Relaxed structures from a DFT study of SiH3 adsorbed on Sc/Si-terminated ScSi(010) (axes c < a < b)

They can include metastable forms and reference structures, such as a clean host or a free molecule. Learned potentials proposed many of the starting structures, and made any amorphous part.

A slab (H3Sc32Si33), relaxed in rev-vdW-DF2 with the first 32 atoms held:
68
Lattice="10.8048 0 0 -0.896 10.7675 0 0 0 25" pbc="T T F"
Sc 0.619 0.673 6
Sc 6.022 0.673 6
Sc 3.096 3.365 6
Sc 8.499 3.365 6
Sc 0.171 6.057 6
Sc 5.574 6.057 6
Sc 2.648 8.749 6
Sc 8.051 8.749 6
Si 3.321 0.673 6.562
Si 8.723 0.673 6.562
Si 0.395 3.365 6.562
Si 5.798 3.365 6.562
Si 2.873 6.057 6.562
Si 8.275 6.057 6.562
Si -0.053 8.749 6.562
Si 5.35 8.749 6.562
Si 4.559 2.019 8.182
Si 9.961 2.019 8.182
Si 1.634 4.711 8.182
Si 7.036 4.711 8.182
Si 4.111 7.403 8.182
Si 9.514 7.403 8.182
Si 1.186 10.095 8.182
Si 6.588 10.095 8.182
Sc 1.858 2.019 8.744
Sc 7.26 2.019 8.744
Sc 4.335 4.711 8.744
Sc 9.738 4.711 8.744
Sc 1.41 7.403 8.744
Sc 6.812 7.403 8.744
Sc 3.887 10.095 8.744
Sc 9.289 10.095 8.744
Sc 4.551 2.027 10.928
Sc 9.956 2.012 10.948
Sc 1.634 4.71 10.938
Sc 7.037 4.709 10.938
Sc 4.118 7.41 10.945
Sc 9.523 7.394 10.928
Sc 1.186 10.094 10.937
Sc 6.588 10.093 10.945
Si 1.851 2.017 11.499
Si 7.254 2.018 11.502
Si 4.338 4.72 11.499
Si 9.737 4.703 11.499
Si 1.42 7.405 11.5
Si 6.82 7.4 11.497
Si 3.886 10.101 11.498
Si 9.292 10.087 11.5
Si 5.995 0.695 13.115
Si 8.076 8.723 13.111
Si 0.613 0.667 13.159
Si 3.091 3.37 13.155
Si 8.495 3.356 13.16
Si 0.178 6.051 13.155
Si 5.579 6.07 13.158
Si 2.663 8.754 13.159
Sc 3.317 0.68 13.579
Sc 0.39 3.358 13.586
Sc 5.789 3.371 13.581
Sc 2.879 6.063 13.586
Sc 8.283 6.053 13.578
Sc -0.044 8.739 13.58
Sc 8.685 0.629 13.662
Sc 5.401 8.801 13.667
H 5.661 9.062 15.721
Si 6.715 10.197 15.982
H 6.742 0.221 16.939
H 7.59 9.376 16.905

A slab (H3Sc32Si33), relaxed in rev-vdW-DF2 with the first 32 atoms held:
68
Lattice="10.8048 0 0 -0.896 10.7675 0 0 0 25" pbc="T T F"
Sc 0.619 0.673 6
Sc 6.022 0.673 6
Sc 3.096 3.365 6
Sc 8.499 3.365 6
Sc 0.171 6.057 6
Sc 5.574 6.057 6
Sc 2.648 8.749 6
Sc 8.051 8.749 6
Si 3.321 0.673 6.562
Si 8.723 0.673 6.562
Si 0.395 3.365 6.562
Si 5.798 3.365 6.562
Si 2.873 6.057 6.562
Si 8.275 6.057 6.562
Si -0.053 8.749 6.562
Si 5.35 8.749 6.562
Si 4.559 2.019 8.182
Si 9.961 2.019 8.182
Si 1.634 4.711 8.182
Si 7.036 4.711 8.182
Si 4.111 7.403 8.182
Si 9.514 7.403 8.182
Si 1.186 10.095 8.182
Si 6.588 10.095 8.182
Sc 1.858 2.019 8.744
Sc 7.26 2.019 8.744
Sc 4.335 4.711 8.744
Sc 9.738 4.711 8.744
Sc 1.41 7.403 8.744
Sc 6.812 7.403 8.744
Sc 3.887 10.095 8.744
Sc 9.289 10.095 8.744
Sc 4.555 2.014 10.932
Sc 9.961 2.022 10.939
Sc 1.629 4.706 10.932
Sc 9.522 7.411 10.939
Sc 1.189 10.094 10.939
Sc 6.596 10.104 10.939
Sc 7.033 4.723 10.957
Sc 4.124 7.401 10.957
Si 1.857 2.018 11.493
Si 7.261 2.027 11.495
Si 4.313 4.687 11.462
Si 9.742 4.715 11.501
Si 1.418 7.404 11.495
Si 6.827 7.418 11.502
Si 3.891 10.1 11.501
Si 9.294 10.099 11.493
Si 6.02 0.69 13.146
Si 5.549 6.03 13.136
Si 0.189 6.057 13.146
Si 0.62 0.673 13.157
Si 3.098 3.366 13.153
Si 8.501 3.372 13.157
Si 2.655 8.751 13.157
Si 8.076 8.776 13.151
Sc 3.316 0.681 13.576
Sc 8.722 0.676 13.582
Sc 0.403 3.361 13.576
Sc 5.799 3.378 13.58
Sc 2.885 6.059 13.58
Sc 8.29 6.086 13.623
Sc -0.05 8.748 13.582
Sc 5.377 8.765 13.624
Si 6.23 6.768 15.297
H 7.765 6.567 15.642
H 5.9 8.28 15.642
H 5.566 6.047 16.433

A slab (H3Sc32Si33), relaxed in rev-vdW-DF2 with the first 32 atoms held:
68
Lattice="10.8048 0 0 -0.896 10.7675 0 0 0 25" pbc="T T F"
Sc 0.619 0.673 6
Sc 6.022 0.673 6
Sc 3.096 3.365 6
Sc 8.499 3.365 6
Sc 0.171 6.057 6
Sc 5.574 6.057 6
Sc 2.648 8.749 6
Sc 8.051 8.749 6
Si 3.321 0.673 6.562
Si 8.723 0.673 6.562
Si 0.395 3.365 6.562
Si 5.798 3.365 6.562
Si 2.873 6.057 6.562
Si 8.275 6.057 6.562
Si -0.053 8.749 6.562
Si 5.35 8.749 6.562
Si 4.559 2.019 8.182
Si 9.961 2.019 8.182
Si 1.634 4.711 8.182
Si 7.036 4.711 8.182
Si 4.111 7.403 8.182
Si 9.514 7.403 8.182
Si 1.186 10.095 8.182
Si 6.588 10.095 8.182
Sc 1.858 2.019 8.744
Sc 7.26 2.019 8.744
Sc 4.335 4.711 8.744
Sc 9.738 4.711 8.744
Sc 1.41 7.403 8.744
Sc 6.812 7.403 8.744
Sc 3.887 10.095 8.744
Sc 9.289 10.095 8.744
Sc 4.562 2.02 10.938
Sc 9.973 2.021 10.937
Sc 1.633 4.699 10.937
Sc 7.035 4.722 10.939
Sc 4.109 7.4 10.934
Sc 9.503 7.403 10.939
Sc 1.185 10.092 10.938
Sc 6.591 10.097 10.934
Si 1.867 2.011 11.511
Si 7.265 2.022 11.478
Si 4.334 4.711 11.505
Si 9.736 4.712 11.492
Si 1.408 7.398 11.477
Si 6.802 7.412 11.511
Si 3.888 10.093 11.525
Si 9.289 10.095 11.505
Si 6.053 0.702 13.117
Si 8.499 3.366 13.149
Si 0.17 6.057 13.149
Si 2.623 8.715 13.116
Si 0.629 0.671 13.162
Si 3.1 3.356 13.162
Si 5.567 6.071 13.162
Si 8.036 8.754 13.162
Sc 8.724 0.68 13.579
Sc 0.393 3.367 13.575
Sc 5.803 3.368 13.584
Sc 2.866 6.055 13.579
Sc 8.277 6.055 13.577
Sc -0.055 8.743 13.584
Sc 3.365 0.632 13.68
Sc 5.301 8.793 13.677
H 4.848 9.203 15.646
Si 3.701 10.256 15.925
H 5.439 0.316 16.881
H 2.94 9.341 16.869

A slab (H3Sc32Si33), relaxed in rev-vdW-DF2 with the first 32 atoms held:
68
Lattice="10.8048 0 0 -0.896 10.7675 0 0 0 25" pbc="T T F"
Sc 0.619 0.673 6
Sc 6.022 0.673 6
Sc 3.096 3.365 6
Sc 8.499 3.365 6
Sc 0.171 6.057 6
Sc 5.574 6.057 6
Sc 2.648 8.749 6
Sc 8.051 8.749 6
Si 3.321 0.673 6.562
Si 8.723 0.673 6.562
Si 0.395 3.365 6.562
Si 5.798 3.365 6.562
Si 2.873 6.057 6.562
Si 8.275 6.057 6.562
Si -0.053 8.749 6.562
Si 5.35 8.749 6.562
Si 4.559 2.019 8.182
Si 9.961 2.019 8.182
Si 1.634 4.711 8.182
Si 7.036 4.711 8.182
Si 4.111 7.403 8.182
Si 9.514 7.403 8.182
Si 1.186 10.095 8.182
Si 6.588 10.095 8.182
Sc 1.858 2.019 8.744
Sc 7.26 2.019 8.744
Sc 4.335 4.711 8.744
Sc 9.738 4.711 8.744
Sc 1.41 7.403 8.744
Sc 6.812 7.403 8.744
Sc 3.887 10.095 8.744
Sc 9.289 10.095 8.744
Sc 4.56 2.022 10.938
Sc 9.959 2.017 10.934
Sc 1.636 4.714 10.934
Sc 7.048 4.71 10.939
Sc 4.112 7.415 10.937
Sc 9.515 7.392 10.939
Sc 1.183 10.094 10.938
Sc 6.577 10.093 10.937
Si 1.857 2.021 11.525
Si 7.26 2.019 11.505
Si 4.337 4.716 11.478
Si 9.748 4.702 11.511
Si 1.411 7.403 11.505
Si 6.814 7.402 11.492
Si 3.878 10.103 11.511
Si 9.284 10.092 11.477
Si 0.588 0.645 13.117
Si 3.123 3.399 13.116
Si 5.575 6.057 13.149
Si 8.051 8.748 13.149
Si 6.013 0.676 13.162
Si 8.514 3.36 13.162
Si 0.178 6.043 13.162
Si 2.646 8.758 13.162
Sc 8.722 0.667 13.579
Sc 5.801 3.371 13.583
Sc 2.879 6.059 13.579
Sc 8.273 6.059 13.577
Sc -0.058 8.746 13.584
Sc 5.352 8.747 13.575
Sc 3.277 0.714 13.68
Sc 0.444 3.321 13.676
H 0.895 2.912 15.647
Si 2.04 1.856 15.924
H 1.197 1.025 16.876
H 2.801 2.764 16.875

A slab (H3Sc32Si33), relaxed in rev-vdW-DF2 with the first 32 atoms held:
68
Lattice="10.8048 0 0 -0.896 10.7675 0 0 0 25" pbc="T T F"
Sc 0.619 0.673 6
Sc 6.022 0.673 6
Sc 3.096 3.365 6
Sc 8.499 3.365 6
Sc 0.171 6.057 6
Sc 5.574 6.057 6
Sc 2.648 8.749 6
Sc 8.051 8.749 6
Si 3.321 0.673 6.562
Si 8.723 0.673 6.562
Si 0.395 3.365 6.562
Si 5.798 3.365 6.562
Si 2.873 6.057 6.562
Si 8.275 6.057 6.562
Si -0.053 8.749 6.562
Si 5.35 8.749 6.562
Si 4.559 2.019 8.182
Si 9.961 2.019 8.182
Si 1.634 4.711 8.182
Si 7.036 4.711 8.182
Si 4.111 7.403 8.182
Si 9.514 7.403 8.182
Si 1.186 10.095 8.182
Si 6.588 10.095 8.182
Sc 1.858 2.019 8.744
Sc 7.26 2.019 8.744
Sc 4.335 4.711 8.744
Sc 9.738 4.711 8.744
Sc 1.41 7.403 8.744
Sc 6.812 7.403 8.744
Sc 3.887 10.095 8.744
Sc 9.289 10.095 8.744
Sc 4.555 1.977 10.948
Sc 9.929 2.049 10.946
Sc 1.591 4.703 10.944
Sc 7.05 4.698 10.914
Sc 4.093 7.42 10.917
Sc 9.555 7.41 10.948
Sc 1.219 10.064 10.947
Sc 6.593 10.138 10.944
Si 4.28 4.648 11.438
Si 6.871 7.463 11.438
Si 1.842 2 11.469
Si 7.234 2.036 11.543
Si 9.718 4.736 11.543
Si 1.426 7.377 11.544
Si 3.914 10.08 11.543
Si 9.307 10.112 11.469
Si 5.567 6.063 12.782
Si 0.619 0.673 13.147
Si 3.04 3.304 13.107
Si 8.107 8.81 13.107
Si 6.022 0.675 13.234
Si 8.461 3.399 13.179
Si 0.169 6.056 13.234
Si 2.684 8.716 13.187
Sc 3.307 0.655 13.59
Sc 8.737 0.691 13.586
Sc 0.379 3.35 13.586
Sc -0.036 8.764 13.59
Sc 5.72 3.499 13.703
Sc 2.986 5.989 13.676
Sc 8.135 6.123 13.703
Sc 5.426 8.641 13.676
H 4.422 4.721 14.911
H 6.812 7.316 14.91
Si 5.751 5.895 15.172
H 4.639 6.919 15.534
